Relaxed point defects in ZnSnO3 (R-3)

Each is one defect in a periodic cell, named by the atoms that it adds and removes. Nearby atoms may have rearranged, and its site needn't be the most stable one. Unless it was free, the lattice is the bulk crystal's, which may come from another functional.

O in place of one Zn atom (O49Sn16Zn15, charge +1, atomic moments summing to 0.9 μB), loosely relaxed in r2SCAN:
80
Lattice="-5.2996 -9.1791 0 -10.5991 0 0 -5.2996 -3.0597 -9.3725" pbc="T T T"
Sn -10.7 -9.072 -9.26
Sn -15.905 -9.166 -9.09
Sn -13.254 -4.606 -9.116
Sn -7.926 -4.618 -9.148
O -12.426 -9.313 -8.254
O -9.84 -7.55 -8.257
O -9.957 -11.032 -8.152
O -14.844 -10.678 -8.217
O -17.783 -9.418 -8.217
O -15.129 -7.535 -8.197
O -12.173 -6.087 -8.224
O -6.912 -6.107 -8.231
O -15.019 -4.886 -8.188
O -9.742 -4.738 -8.225
O -12.524 -2.908 -8.212
O -7.223 -2.877 -8.203
O -5.321 -2.872 -7.856
Zn -7.969 -7.655 -7.465
Zn -13.248 -7.636 -7.419
Zn -10.59 -3.069 -7.433
Zn -15.886 -6.073 -6.598
Zn -10.609 -6.105 -6.576
Zn -18.454 -10.733 -6.479
Zn -13.235 -10.699 -6.535
O -8.791 -9.048 -5.875
O -16.6 -10.83 -5.829
O -14.058 -8.991 -5.824
O -16.94 -7.694 -5.845
O -11.637 -7.656 -5.806
O -8.732 -6.271 -5.842
O -13.996 -6.236 -5.804
O -6.136 -4.505 -5.766
O -11.408 -4.41 -5.828
O -8.987 -3.102 -5.835
O -14.202 -3.047 -5.763
O -11.442 -10.76 -5.746
Sn -15.871 -9.159 -4.92
Sn -10.605 -9.159 -4.901
Sn -13.219 -4.577 -4.901
Sn -7.95 -4.613 -4.929
Sn -5.3 -3.053 -4.561
Sn -7.944 -7.671 -4.47
Sn -13.238 -7.63 -4.42
Sn -10.563 -3.052 -4.421
O -6.897 -9.165 -3.551
O -7.107 -3.233 -3.551
O -12.206 -9.1 -3.475
O -15.071 -7.788 -3.515
O -9.744 -7.824 -3.527
O -12.479 -5.983 -3.48
O -7.214 -6.028 -3.52
O -9.543 -4.565 -3.531
O -4.232 -4.53 -3.527
O -12.366 -3.222 -3.501
O -9.799 -1.38 -3.53
O -4.537 -1.407 -3.53
Zn -5.325 -6.071 -2.947
Zn -10.575 -6.127 -2.773
Zn -2.662 -1.562 -2.831
Zn -7.906 -1.548 -2.822
Zn -10.551 -9.225 -1.951
Zn -7.963 -4.544 -1.956
Zn -15.912 -9.178 -1.932
Zn -13.265 -4.589 -1.916
O -11.325 -7.496 -1.158
O -6.067 -4.639 -1.225
O -8.782 -2.883 -1.162
O -3.474 -2.898 -1.158
O -14.068 -9.288 -1.082
O -8.693 -9.306 -1.121
O -6.147 -7.487 -1.133
O -9.013 -6.095 -1.144
O -11.407 -4.741 -1.105
O -11.623 -1.552 -1.118
O -6.362 -1.521 -1.127
O -14.299 -6.225 -1.022
Sn -13.116 -7.694 -0.335
Sn -7.998 -7.6 -0.282
Sn -5.292 -3.008 -0.253
Sn -10.597 -3.085 -0.247

O in place of one Zn atom (O49Sn16Zn15, charge -1, atomic moments summing to 0.9 μB), loosely relaxed in r2SCAN:
80
Lattice="-5.2996 -9.1791 0 -10.5991 0 0 -5.2996 -3.0597 -9.3725" pbc="T T T"
Sn -13.175 -4.554 -9.213
Sn -15.886 -9.154 -9.121
Sn -10.597 -9.19 -9.098
Sn -7.949 -4.553 -9.104
O -12.454 -2.927 -8.252
O -14.893 -10.642 -8.217
O -9.416 -10.521 -8.194
O -17.679 -9.277 -8.227
O -12.435 -9.305 -8.23
O -15.121 -7.458 -8.236
O -9.832 -7.499 -8.207
O -12.224 -6.063 -8.248
O -6.884 -6.072 -8.231
O -9.791 -4.748 -8.219
O -15.663 -3.488 -8.195
O -7.363 -2.886 -8.197
O -15.017 -4.769 -8.141
Zn -13.243 -7.635 -7.457
Zn -10.598 -3.04 -7.451
Zn -7.952 -7.644 -7.447
Zn -13.198 -10.768 -6.621
Zn -18.641 -10.728 -6.606
Zn -10.589 -6.115 -6.582
Zn -15.935 -6.123 -6.532
O -16.705 -10.849 -5.82
O -11.437 -10.767 -5.756
O -14.086 -9.041 -5.827
O -8.784 -9 -5.806
O -16.956 -7.699 -5.814
O -11.655 -7.666 -5.824
O -14.029 -6.254 -5.833
O -8.725 -6.256 -5.806
O -11.426 -4.45 -5.807
O -14.202 -3.091 -5.756
O -9.018 -3.105 -5.804
O -6.171 -4.539 -5.744
Sn -15.908 -9.201 -4.919
Sn -10.607 -9.166 -4.902
Sn -13.244 -4.604 -4.892
Sn -7.971 -4.601 -4.88
Sn -5.301 -3.064 -4.598
Sn -13.271 -7.657 -4.449
Sn -7.951 -7.665 -4.417
Sn -10.61 -3.065 -4.436
O -4.542 -1.423 -3.558
O -6.902 -9.165 -3.52
O -12.209 -9.106 -3.499
O -15.091 -7.81 -3.537
O -9.778 -7.802 -3.516
O -12.488 -6.012 -3.53
O -7.209 -6.02 -3.476
O -9.566 -4.555 -3.501
O -4.269 -4.54 -3.543
O -12.397 -3.239 -3.477
O -7.104 -3.229 -3.536
O -9.826 -1.41 -3.526
Zn -7.921 -1.539 -2.879
Zn -10.616 -6.123 -2.77
Zn -5.3 -6.092 -2.782
Zn -2.692 -1.543 -2.799
Zn -15.889 -9.157 -1.852
Zn -10.593 -9.163 -1.91
Zn -13.28 -4.573 -1.914
Zn -7.925 -4.575 -1.89
O -13.992 -9.28 -1.153
O -8.725 -9.302 -1.183
O -14.309 -6.128 -1.178
O -11.382 -4.731 -1.167
O -6.307 -1.576 -1.187
O -11.42 -7.47 -1.144
O -6.129 -7.484 -1.118
O -8.992 -6.126 -1.128
O -6.068 -4.714 -1.121
O -8.791 -2.875 -1.137
O -3.456 -2.883 -1.123
O -11.631 -1.547 -1.12
Sn -10.63 -3.086 -0.291
Sn -13.239 -7.595 -0.233
Sn -7.966 -7.647 -0.231
Sn -5.278 -3.065 -0.237

O in place of one Sn atom (O49Sn15Zn16, charge +2, atomic moments summing to 3.5 μB), loosely relaxed in r2SCAN:
80
Lattice="-5.2996 -9.1791 0 -10.5991 0 0 -5.2996 -3.0597 -9.3725" pbc="T T T"
Sn -15.924 -9.188 -9.098
Sn -10.626 -9.189 -9.129
Sn -13.263 -4.596 -9.112
Sn -7.95 -4.605 -9.109
O -12.481 -9.323 -8.285
O -6.907 -6.131 -8.261
O -14.853 -10.707 -8.215
O -9.607 -10.713 -8.226
O -17.746 -9.359 -8.164
O -15.131 -7.517 -8.226
O -9.853 -7.53 -8.229
O -12.201 -6.082 -8.233
O -9.772 -4.764 -8.213
O -15.091 -4.741 -8.243
O -12.478 -2.934 -8.233
O -7.168 -2.942 -8.248
Zn -13.234 -7.633 -7.471
Zn -7.982 -7.64 -7.476
Zn -10.632 -3.095 -7.468
Zn -5.306 -3.064 -7.2
Zn -13.357 -10.668 -6.685
Zn -15.89 -6.213 -6.661
Zn -18.491 -10.669 -6.621
Zn -10.609 -6.115 -6.597
O -11.497 -10.767 -6.076
O -6.074 -4.528 -5.993
O -14.255 -3.011 -5.981
O -14.102 -8.99 -5.852
O -11.679 -7.671 -5.865
O -14.032 -6.198 -5.852
O -16.633 -10.86 -5.846
O -8.833 -9.106 -5.762
O -16.982 -7.71 -5.828
O -8.723 -6.275 -5.83
O -11.408 -4.417 -5.832
O -8.899 -3.089 -5.774
Sn -10.706 -9.242 -5.012
Sn -7.826 -4.615 -5.014
Sn -13.301 -4.49 -5.003
Sn -15.91 -9.193 -4.91
Sn -13.28 -7.589 -4.465
Sn -7.993 -7.677 -4.435
Sn -10.548 -3.089 -4.437
O -6.813 -2.832 -3.682
O -12.221 -9.102 -3.575
O -7.161 -5.957 -3.571
O -12.463 -5.949 -3.571
O -12.416 -3.199 -3.59
O -6.935 -9.165 -3.536
O -9.817 -7.92 -3.531
O -15.08 -7.833 -3.534
O -9.402 -4.533 -3.532
O -5.44 -2.874 -3.52
O -4.804 -1.644 -3.512
O -9.826 -1.414 -3.533
O -14.62 -4.826 -3.396
Zn -5.346 -6.171 -2.771
Zn -10.581 -6.135 -2.78
Zn -2.53 -1.579 -2.691
Zn -8.012 -1.347 -2.695
Zn -15.915 -9.16 -1.874
Zn -13.224 -4.62 -1.869
Zn -10.645 -9.104 -1.844
Zn -8.014 -4.664 -1.832
O -8.744 -9.351 -1.187
O -6.156 -7.473 -1.183
O -9.055 -6.218 -1.167
O -11.351 -4.725 -1.155
O -6.106 -4.705 -1.181
O -8.756 -2.903 -1.179
O -3.475 -2.895 -1.158
O -11.652 -1.562 -1.157
O -14.035 -9.313 -1.148
O -11.473 -7.462 -1.114
O -14.306 -6.158 -1.093
O -6.353 -1.529 -1.141
Sn -7.962 -7.697 -0.275
Sn -5.308 -3.061 -0.258
Sn -10.589 -3.05 -0.268
Sn -13.291 -7.66 -0.213

O in place of one Sn atom (O49Sn15Zn16, charge -2), loosely relaxed in r2SCAN:
80
Lattice="-5.2996 -9.1791 0 -10.5991 0 0 -5.2996 -3.0597 -9.3725" pbc="T T T"
Sn -15.91 -9.196 -9.163
Sn -10.604 -9.194 -9.115
Sn -13.266 -4.593 -9.093
Sn -7.935 -4.595 -9.13
O -12.464 -9.29 -8.302
O -15.128 -7.543 -8.259
O -6.932 -6.166 -8.322
O -15.085 -4.784 -8.264
O -12.422 -2.934 -8.286
O -7.172 -2.942 -8.257
O -14.863 -10.677 -8.221
O -9.558 -10.685 -8.249
O -17.714 -9.343 -8.226
O -9.843 -7.519 -8.235
O -12.198 -6.09 -8.222
O -9.77 -4.758 -8.234
Zn -7.98 -7.655 -7.469
Zn -13.244 -7.642 -7.46
Zn -10.596 -3.087 -7.469
Zn -5.313 -3.044 -7.062
Zn -18.507 -10.678 -6.589
Zn -13.313 -10.663 -6.595
Zn -15.892 -6.188 -6.628
Zn -10.621 -6.125 -6.542
O -11.492 -10.75 -6.012
O -6.139 -4.571 -6.03
O -14.189 -3.043 -6.016
O -14.12 -8.964 -5.852
O -16.624 -10.835 -5.839
O -8.805 -9.026 -5.833
O -16.973 -7.72 -5.836
O -11.643 -7.71 -5.828
O -14.026 -6.224 -5.834
O -8.72 -6.225 -5.844
O -11.462 -4.437 -5.807
O -8.963 -3.099 -5.817
Sn -7.789 -4.564 -4.999
Sn -10.648 -9.343 -4.948
Sn -15.906 -9.18 -4.896
Sn -13.415 -4.47 -4.933
Sn -13.231 -7.605 -4.464
Sn -8.005 -7.647 -4.465
Sn -10.588 -3.101 -4.465
O -12.26 -9.151 -3.557
O -9.822 -7.776 -3.579
O -7.179 -5.995 -3.555
O -12.488 -5.939 -3.559
O -12.424 -3.19 -3.554
O -6.924 -9.138 -3.537
O -15.057 -7.823 -3.531
O -9.432 -4.518 -3.546
O -6.912 -3.234 -3.458
O -5.477 -3.086 -3.476
O -9.809 -1.435 -3.547
O -4.248 -4.636 -3.424
O -4.562 -1.264 -3.414
Zn -10.596 -6.083 -2.838
Zn -5.327 -6.146 -2.787
Zn -2.704 -1.548 -2.812
Zn -7.965 -1.466 -2.705
Zn -15.926 -9.179 -1.867
Zn -10.595 -9.169 -1.934
Zn -13.278 -4.6 -1.933
Zn -7.959 -4.641 -1.881
O -11.453 -7.498 -1.162
O -6.138 -7.478 -1.174
O -9.011 -6.193 -1.168
O -11.354 -4.729 -1.2
O -8.76 -2.915 -1.177
O -11.651 -1.577 -1.182
O -14.043 -9.321 -1.148
O -8.726 -9.303 -1.136
O -14.293 -6.158 -1.129
O -6.092 -4.729 -1.127
O -3.478 -2.895 -1.147
O -6.383 -1.552 -1.128
Sn -10.597 -3.063 -0.272
Sn -5.307 -3.057 -0.271
Sn -13.269 -7.662 -0.232
Sn -7.943 -7.67 -0.23

O in place of one Sn atom (O49Sn15Zn16, charge -4), loosely relaxed in r2SCAN:
80
Lattice="-5.2996 -9.1791 0 -10.5991 0 0 -5.2996 -3.0597 -9.3725" pbc="T T T"
Sn -15.895 -9.176 -9.181
Sn -10.589 -9.165 -9.062
Sn -13.266 -4.571 -9.127
Sn -7.928 -4.549 -9.116
O -6.948 -6.161 -8.35
O -12.331 -2.928 -8.382
O -15.085 -4.758 -8.266
O -7.156 -2.887 -8.272
O -9.552 -10.668 -8.233
O -14.865 -10.648 -8.231
O -17.684 -9.336 -8.201
O -12.451 -9.306 -8.223
O -15.14 -7.535 -8.243
O -9.819 -7.481 -8.197
O -12.186 -6.029 -8.192
O -9.756 -4.738 -8.232
Zn -13.234 -7.601 -7.511
Zn -7.954 -7.618 -7.456
Zn -10.563 -3.072 -7.458
Zn -5.287 -3.036 -7.056
Zn -13.28 -10.661 -6.591
Zn -18.486 -10.6 -6.605
Zn -15.898 -6.137 -6.582
Zn -10.573 -6.13 -6.538
O -14.047 -3.073 -6.285
O -6.299 -4.552 -6.222
O -11.467 -10.765 -5.975
O -14.006 -6.248 -5.91
O -11.421 -4.418 -5.857
O -16.635 -10.815 -5.831
O -14.131 -8.984 -5.846
O -8.812 -8.995 -5.844
O -16.969 -7.699 -5.848
O -11.621 -7.715 -5.826
O -8.695 -6.178 -5.834
O -8.999 -3.067 -5.841
Sn -13.338 -4.447 -5.07
Sn -10.635 -9.363 -4.887
Sn -15.921 -9.163 -4.895
Sn -7.758 -4.475 -4.923
Sn -13.238 -7.602 -4.508
Sn -8.034 -7.616 -4.476
Sn -10.58 -3.083 -4.456
O -4.519 -4.139 -4.202
O -12.282 -9.112 -3.551
O -15.056 -7.804 -3.557
O -9.842 -7.723 -3.592
O -7.185 -6.026 -3.564
O -12.562 -5.91 -3.612
O -9.605 -4.601 -3.585
O -12.435 -3.186 -3.586
O -6.937 -9.105 -3.547
O -9.854 -1.398 -3.525
O -7.28 -3.29 -3.403
O -4.536 -1.206 -3.382
Zn -10.682 -6.089 -2.877
Zn -7.875 -1.566 -2.861
Zn -2.745 -1.562 -2.859
O -4.41 -4.665 -2.841
Zn -5.426 -6.263 -2.735
Zn -7.956 -4.531 -1.961
Zn -15.894 -9.215 -1.874
Zn -10.572 -9.18 -1.933
Zn -13.249 -4.578 -1.914
O -14.034 -9.287 -1.151
O -11.442 -7.455 -1.2
O -6.101 -7.471 -1.158
O -11.369 -4.709 -1.186
O -11.653 -1.557 -1.173
O -8.722 -9.242 -1.102
O -8.972 -6.125 -1.147
O -8.807 -2.892 -1.118
O -3.459 -2.833 -1.116
O -6.377 -1.564 -1.149
O -14.252 -6.128 -1.016
O -6.206 -4.716 -0.931
Sn -5.295 -3.041 -0.276
Sn -13.248 -7.657 -0.221
Sn -7.93 -7.613 -0.229
Sn -10.612 -3.045 -0.242

O in place of one Sn atom (O49Sn15Zn16, charge -6), loosely relaxed in r2SCAN:
80
Lattice="-5.2996 -9.1791 0 -10.5991 0 0 -5.2996 -3.0597 -9.3725" pbc="T T T"
Sn -7.983 -4.599 -9.175
Sn -15.896 -9.204 -9.141
Sn -10.59 -9.187 -9.116
Sn -13.398 -4.518 -8.828
O -12.165 -2.852 -8.503
O -15.369 -4.871 -8.358
O -7.038 -6.209 -8.349
O -9.519 -10.648 -8.204
O -17.712 -9.338 -8.217
O -12.425 -9.287 -8.233
O -15.16 -7.56 -8.232
O -9.892 -7.514 -8.199
O -12.254 -6.092 -8.15
O -9.789 -4.759 -8.2
O -7.175 -2.97 -8.209
O -14.834 -10.628 -8.149
Zn -8.028 -7.672 -7.459
Zn -13.275 -7.645 -7.412
Zn -10.555 -3.078 -7.393
Zn -5.295 -3.085 -7.087
O -13.892 -3.698 -6.952
Zn -15.914 -6.163 -6.68
Zn -18.584 -10.76 -6.569
Zn -13.27 -10.671 -6.51
Zn -10.619 -6.136 -6.416
O -11.433 -10.777 -5.984
O -6.094 -4.552 -5.954
O -8.847 -8.923 -5.872
O -16.604 -10.849 -5.831
O -14.138 -8.986 -5.837
O -11.633 -7.755 -5.793
O -16.961 -7.716 -5.848
O -14.056 -6.25 -5.827
O -8.683 -6.126 -5.818
O -11.464 -4.414 -5.785
O -8.97 -3.089 -5.792
Sn -13.516 -4.307 -5.032
O -3.424 -2.323 -4.97
Sn -15.928 -9.187 -4.877
Sn -7.729 -4.477 -4.866
Sn -10.615 -9.412 -4.804
Sn -13.247 -7.584 -4.459
Sn -8.014 -7.609 -4.491
Sn -10.579 -3.121 -4.41
O -6.971 -9.141 -3.565
O -9.804 -7.713 -3.613
O -12.462 -5.983 -3.58
O -12.357 -9.148 -3.546
O -15.091 -7.822 -3.514
O -7.143 -6.041 -3.536
O -9.547 -4.617 -3.534
O -4.149 -4.637 -3.471
O -9.852 -1.41 -3.5
O -12.277 -3.303 -3.366
O -7.254 -3.275 -3.357
Zn -2.859 -1.668 -3.187
O -4.713 -1.136 -3.138
Zn -10.653 -6.122 -2.853
Zn -5.282 -6.039 -2.888
Zn -7.898 -1.581 -2.689
Zn -13.326 -4.579 -2.03
Zn -15.951 -9.218 -1.874
Zn -7.972 -4.531 -1.913
Zn -10.671 -9.211 -1.72
O -11.43 -7.446 -1.215
O -11.416 -4.796 -1.16
O -11.732 -1.575 -1.205
O -6.129 -7.514 -1.103
O -14.286 -6.156 -1.11
O -8.96 -6.147 -1.097
O -6.09 -4.742 -1.095
O -8.824 -2.908 -1.061
O -3.576 -2.917 -1.108
O -14.111 -9.309 -1.024
O -8.796 -9.223 -0.991
O -6.514 -1.584 -1.025
Sn -10.695 -3.11 -0.349
Sn -13.24 -7.647 -0.241
Sn -7.925 -7.642 -0.156
Sn -5.39 -3.038 -0.211

O in place of one Sn atom (O49Sn15Zn16, charge +1, atomic moments summing to 2.6 μB), loosely relaxed in r2SCAN:
80
Lattice="-5.2996 -9.1791 0 -10.5991 0 0 -5.2996 -3.0597 -9.3725" pbc="T T T"
Sn -15.92 -9.189 -9.114
Sn -10.626 -9.176 -9.124
Sn -13.264 -4.588 -9.111
Sn -7.941 -4.598 -9.105
O -12.488 -9.282 -8.33
O -6.918 -6.136 -8.278
O -12.469 -2.923 -8.252
O -14.858 -10.705 -8.225
O -9.585 -10.678 -8.233
O -17.738 -9.347 -8.18
O -15.129 -7.534 -8.242
O -9.846 -7.515 -8.235
O -12.193 -6.072 -8.238
O -15.081 -4.754 -8.249
O -9.764 -4.753 -8.214
O -7.156 -2.938 -8.242
Zn -13.246 -7.622 -7.47
Zn -7.971 -7.633 -7.462
Zn -10.629 -3.082 -7.474
Zn -5.333 -3.058 -7.123
Zn -18.509 -10.674 -6.637
Zn -13.336 -10.664 -6.633
Zn -15.9 -6.193 -6.609
Zn -10.616 -6.12 -6.599
O -11.491 -10.747 -6.052
O -14.251 -3.018 -5.994
O -16.635 -10.867 -5.851
O -14.119 -8.985 -5.853
O -11.677 -7.665 -5.861
O -14.018 -6.211 -5.867
O -6.092 -4.551 -5.942
O -8.833 -9.104 -5.76
O -16.999 -7.728 -5.822
O -8.737 -6.29 -5.828
O -11.418 -4.421 -5.84
O -8.907 -3.1 -5.769
Sn -10.719 -9.26 -5.02
Sn -7.826 -4.635 -5.014
Sn -13.315 -4.488 -5.01
Sn -15.918 -9.2 -4.913
Sn -13.277 -7.593 -4.474
Sn -8.005 -7.694 -4.429
Sn -10.553 -3.105 -4.448
O -12.238 -9.102 -3.571
O -12.452 -5.95 -3.583
O -12.421 -3.203 -3.593
O -6.773 -2.889 -3.593
O -5.405 -2.882 -3.624
O -6.934 -9.176 -3.525
O -9.83 -7.94 -3.525
O -15.079 -7.839 -3.539
O -7.187 -5.988 -3.549
O -9.407 -4.543 -3.536
O -4.801 -1.639 -3.498
O -9.831 -1.427 -3.538
O -14.631 -4.838 -3.424
Zn -5.351 -6.177 -2.765
Zn -10.583 -6.136 -2.779
Zn -2.519 -1.59 -2.682
Zn -8.02 -1.341 -2.698
Zn -15.921 -9.163 -1.871
Zn -13.23 -4.615 -1.875
Zn -10.631 -9.095 -1.841
Zn -8.006 -4.667 -1.826
O -14.04 -9.306 -1.151
O -8.733 -9.335 -1.17
O -6.148 -7.467 -1.186
O -9.058 -6.224 -1.187
O -11.351 -4.717 -1.172
O -6.09 -4.69 -1.194
O -8.752 -2.902 -1.183
O -3.471 -2.887 -1.167
O -11.645 -1.566 -1.157
O -11.482 -7.453 -1.133
O -14.309 -6.145 -1.116
O -6.344 -1.511 -1.131
Sn -7.952 -7.678 -0.254
Sn -5.302 -3.047 -0.261
Sn -13.297 -7.645 -0.219
Sn -10.585 -3.057 -0.249

O in place of one Sn atom (O49Sn15Zn16, charge -1, atomic moments summing to 0.9 μB), loosely relaxed in r2SCAN:
80
Lattice="-5.2996 -9.1791 0 -10.5991 0 0 -5.2996 -3.0597 -9.3725" pbc="T T T"
Sn -15.937 -9.195 -9.144
Sn -10.643 -9.199 -9.148
Sn -13.274 -4.593 -9.093
Sn -7.95 -4.611 -9.11
O -12.508 -9.28 -8.357
O -9.605 -10.694 -8.272
O -15.135 -7.548 -8.253
O -6.933 -6.161 -8.288
O -15.092 -4.777 -8.258
O -12.453 -2.932 -8.272
O -7.208 -2.941 -8.273
O -14.882 -10.697 -8.243
O -17.74 -9.348 -8.198
O -9.858 -7.538 -8.247
O -12.205 -6.087 -8.228
O -9.776 -4.766 -8.211
Zn -7.997 -7.659 -7.476
Zn -13.25 -7.64 -7.46
Zn -10.625 -3.087 -7.468
Zn -5.288 -3.049 -7.09
Zn -18.477 -10.691 -6.574
Zn -13.317 -10.676 -6.628
Zn -15.892 -6.189 -6.61
Zn -10.617 -6.11 -6.559
O -11.476 -10.726 -6.086
O -6.114 -4.556 -5.991
O -14.191 -3.029 -5.991
O -11.648 -7.685 -5.859
O -14.008 -6.221 -5.851
O -16.589 -10.845 -5.845
O -8.811 -9.072 -5.789
O -14.101 -8.976 -5.846
O -16.972 -7.726 -5.82
O -8.727 -6.256 -5.816
O -11.418 -4.416 -5.823
O -8.918 -3.094 -5.776
Sn -10.693 -9.304 -5.018
Sn -7.785 -4.588 -4.998
Sn -13.353 -4.467 -4.97
Sn -15.89 -9.188 -4.9
Sn -7.99 -7.672 -4.452
Sn -13.234 -7.588 -4.47
Sn -10.554 -3.101 -4.45
O -12.221 -9.11 -3.555
O -12.391 -5.961 -3.595
O -12.394 -3.184 -3.56
O -6.809 -2.843 -3.644
O -6.934 -9.172 -3.536
O -9.803 -7.927 -3.547
O -15.054 -7.823 -3.534
O -7.167 -5.978 -3.548
O -9.39 -4.524 -3.529
O -4.738 -1.561 -3.469
O -9.819 -1.423 -3.527
O -4.081 -4.726 -3.432
O -5.456 -2.843 -3.243
Zn -10.56 -6.141 -2.828
Zn -5.299 -6.116 -2.827
Zn -2.626 -1.579 -2.721
Zn -7.995 -1.396 -2.702
Zn -15.931 -9.17 -1.865
Zn -10.653 -9.13 -1.884
Zn -13.252 -4.632 -1.942
Zn -8.007 -4.669 -1.835
O -8.758 -9.35 -1.191
O -14.046 -9.322 -1.154
O -6.176 -7.48 -1.203
O -9.067 -6.23 -1.206
O -11.367 -4.72 -1.178
O -6.111 -4.698 -1.181
O -8.76 -2.92 -1.174
O -11.658 -1.572 -1.159
O -11.493 -7.477 -1.144
O -14.315 -6.164 -1.131
O -3.483 -2.902 -1.146
O -6.369 -1.523 -1.103
Sn -7.977 -7.694 -0.263
Sn -10.6 -3.063 -0.256
Sn -5.315 -3.059 -0.256
Sn -13.303 -7.66 -0.212

O in place of one Sn atom (O49Sn15Zn16, charge -3, atomic moments summing to 0.9 μB), loosely relaxed in r2SCAN:
80
Lattice="-5.2996 -9.1791 0 -10.5991 0 0 -5.2996 -3.0597 -9.3725" pbc="T T T"
Sn -15.913 -9.198 -9.165
Sn -10.593 -9.197 -9.125
Sn -13.276 -4.606 -9.079
Sn -7.948 -4.583 -9.13
O -12.454 -9.286 -8.302
O -9.84 -7.514 -8.258
O -6.945 -6.154 -8.307
O -12.429 -2.945 -8.273
O -14.861 -10.667 -8.215
O -9.56 -10.692 -8.24
O -17.709 -9.347 -8.219
O -15.139 -7.548 -8.246
O -12.193 -6.103 -8.233
O -15.095 -4.781 -8.239
O -9.782 -4.761 -8.247
O -7.171 -2.939 -8.242
Zn -7.988 -7.659 -7.472
Zn -13.244 -7.644 -7.458
Zn -10.591 -3.091 -7.477
Zn -5.305 -3.051 -7.04
Zn -18.507 -10.686 -6.578
Zn -13.295 -10.671 -6.593
Zn -15.88 -6.173 -6.603
Zn -10.63 -6.137 -6.552
O -11.481 -10.752 -6.006
O -6.153 -4.566 -6.01
O -14.176 -3.057 -6.009
O -14.104 -8.979 -5.852
O -8.782 -9.013 -5.859
O -13.999 -6.24 -5.86
O -8.719 -6.229 -5.861
O -8.98 -3.103 -5.852
O -16.62 -10.818 -5.847
O -16.956 -7.708 -5.836
O -11.619 -7.745 -5.848
O -11.464 -4.431 -5.835
Sn -7.821 -4.57 -5.003
Sn -10.61 -9.366 -4.926
Sn -15.89 -9.168 -4.899
Sn -13.401 -4.485 -4.911
Sn -13.199 -7.607 -4.474
Sn -7.992 -7.649 -4.468
Sn -10.589 -3.096 -4.487
O -12.246 -9.152 -3.555
O -9.797 -7.733 -3.598
O -12.383 -5.984 -3.607
O -7.167 -5.991 -3.566
O -9.472 -4.532 -3.571
O -12.384 -3.182 -3.559
O -9.825 -1.43 -3.552
O -6.894 -9.12 -3.535
O -15.031 -7.822 -3.538
O -4.086 -4.712 -3.394
O -7.22 -3.218 -3.43
O -5.793 -3.085 -3.401
O -4.47 -1.18 -3.411
Zn -10.568 -6.084 -2.853
Zn -5.292 -6.09 -2.844
Zn -2.684 -1.563 -2.838
Zn -7.993 -1.433 -2.707
Zn -10.57 -9.185 -1.959
Zn -13.277 -4.621 -1.95
Zn -15.937 -9.164 -1.879
Zn -7.972 -4.624 -1.892
O -6.139 -7.475 -1.171
O -9.008 -6.179 -1.161
O -11.371 -4.728 -1.185
O -11.653 -1.569 -1.17
O -14.057 -9.328 -1.136
O -8.724 -9.283 -1.107
O -11.442 -7.522 -1.145
O -14.276 -6.177 -1.101
O -6.095 -4.739 -1.14
O -8.788 -2.923 -1.133
O -3.469 -2.887 -1.147
O -6.4 -1.539 -1.115
Sn -5.308 -3.056 -0.311
Sn -13.262 -7.676 -0.219
Sn -7.938 -7.659 -0.221
Sn -10.616 -3.064 -0.25

O in place of one Sn atom (O49Sn15Zn16, charge -5, atomic moments summing to 0.9 μB), loosely relaxed in r2SCAN:
80
Lattice="-5.2996 -9.1791 0 -10.5991 0 0 -5.2996 -3.0597 -9.3725" pbc="T T T"
Sn -7.977 -4.584 -9.184
Sn -15.897 -9.188 -9.145
Sn -10.595 -9.177 -9.102
Sn -13.369 -4.509 -8.883
O -12.249 -2.848 -8.411
O -7.009 -6.175 -8.342
O -15.297 -4.829 -8.333
O -14.845 -10.632 -8.168
O -9.517 -10.646 -8.199
O -17.711 -9.32 -8.221
O -12.439 -9.279 -8.242
O -15.156 -7.543 -8.227
O -9.885 -7.497 -8.195
O -12.252 -6.058 -8.15
O -9.782 -4.746 -8.209
O -7.183 -2.955 -8.232
Zn -8.014 -7.644 -7.458
Zn -13.269 -7.633 -7.417
Zn -10.552 -3.077 -7.408
Zn -5.353 -3.088 -7.076
O -13.982 -3.661 -6.791
Zn -18.576 -10.735 -6.595
Zn -15.917 -6.178 -6.649
Zn -13.297 -10.68 -6.534
Zn -10.617 -6.134 -6.428
O -11.461 -10.778 -5.998
O -6.121 -4.569 -5.963
O -8.842 -8.942 -5.874
O -16.634 -10.857 -5.827
O -14.139 -9.004 -5.825
O -11.641 -7.757 -5.802
O -16.969 -7.727 -5.84
O -14.056 -6.279 -5.818
O -8.694 -6.151 -5.811
O -11.479 -4.43 -5.783
O -8.984 -3.104 -5.808
Sn -13.483 -4.411 -4.958
O -3.492 -2.353 -5.005
Sn -10.626 -9.402 -4.857
Sn -15.931 -9.195 -4.876
Sn -7.744 -4.492 -4.863
Sn -8.019 -7.621 -4.479
Sn -13.247 -7.622 -4.448
Sn -10.578 -3.13 -4.425
O -6.975 -9.158 -3.566
O -9.816 -7.75 -3.592
O -12.466 -6.002 -3.579
O -12.309 -9.162 -3.528
O -15.09 -7.837 -3.503
O -7.15 -6.053 -3.53
O -9.56 -4.624 -3.54
O -9.856 -1.425 -3.511
O -4.153 -4.64 -3.435
O -12.31 -3.299 -3.405
O -7.261 -3.284 -3.361
O -4.645 -1.195 -3.243
Zn -2.802 -1.669 -3.147
Zn -5.292 -6.052 -2.864
Zn -10.648 -6.127 -2.844
Zn -7.905 -1.591 -2.705
Zn -13.326 -4.578 -1.982
Zn -15.933 -9.2 -1.867
Zn -7.962 -4.529 -1.911
Zn -10.635 -9.199 -1.826
O -11.428 -7.458 -1.193
O -11.408 -4.766 -1.159
O -11.705 -1.57 -1.202
O -6.123 -7.495 -1.113
O -14.292 -6.145 -1.1
O -8.971 -6.133 -1.11
O -6.092 -4.724 -1.079
O -8.805 -2.888 -1.06
O -3.56 -2.897 -1.12
O -14.089 -9.296 -1.042
O -8.782 -9.222 -1.039
O -6.468 -1.543 -1.042
Sn -10.668 -3.088 -0.32
Sn -13.241 -7.632 -0.243
Sn -7.931 -7.631 -0.182
Sn -5.378 -3.023 -0.218
